Computed properties of Cs2ScBr5 (P4/mmm)

This crystal was modelled from Cs2ScCl5 (P4/mmm; itself a constructed crystal) by replacing Cl by Br.

Method
HSE06: hybrid DFT (VASP), gave the structure
r2SCAN: meta-GGA DFT (VASP), relaxed for itself
PET-OMAD-S: machine-learned potential, relaxed for itself
rSCAN: meta-GGA DFT (GPAW), at the HSE06 geometry

Computing times, on virtual CPUs of a shared AMD EPYC server
Method | k-points | One run
HSE06 (VASP) | 2×2×3 | not given
r2SCAN (VASP) | 4×4×5 | not given
rSCAN (GPAW) | 4×4×5 | 4.7 min on 2 CPUs
MS0 (VASP) | 4×4×5 | not given
HSE12s (VASP) | 2×2×3 | not given
PET-OMAD-S | n/a | under 1 s on 1 CPU
One run is the wall time to compute the 8-atom cell from scratch, at fixed geometry with those k-points, plus any analysis of its bands, orbitals and charges, which differs between methods. Semilocal runs correct the energies, forces and stresses of HSE06 (VASP) and HSE12s (VASP) for a coarse k-mesh, and a single run's time leaves them out.

The formation energy's elemental references include the Br2 molecule. The HSE06 k-mesh is coarse, which can put its gap about 0.05 eV off.

Properties
Property | HSE06 | r2SCAN | PET-OMAD-S | rSCAN
Band gap (eV) | 4.18 | 3.14 | n/a | 3.17
Formation energy (eV/atom) | −2.036 | −2.172 | −1.939 | n/a
Volume per atom (Å³) | 42.17 | 40.90 | 38.80 | n/a
Bulk modulus (GPa) | 9 | 11 | 11 | n/a
Shear modulus (GPa) | 5 | 6 | 6 | n/a
Debye temperature from elasticity (K) | 114 | 128 | 122 | n/a
Highest TO phonon at Γ (cm⁻¹) | n/a | n/a | 250 | n/a

In HSE06 the gap is indirect; the conduction edge is mainly Sc d. BLYP in the program Quantum ESPRESSO disagrees on the volume per atom, giving 47.10 Å³.

Stability
At 0 K, PBEsol in the program VASP finds no imaginary vibration at the zone centre, though PET-OMAD-S finds a vibration that is very soft or unstable.

Structure
Tetragonal, P4/mmm (No. 123), with a = 7.938 Å, c = 5.355 Å
Br 1b (0, 0, 1/2), 4j (0.234, 0.234, 0)
Sc 1a (0, 0, 0)
Cs 2e (0, 1/2, 1/2)

Sc has 6 Br at 2.63 to 2.68 Å.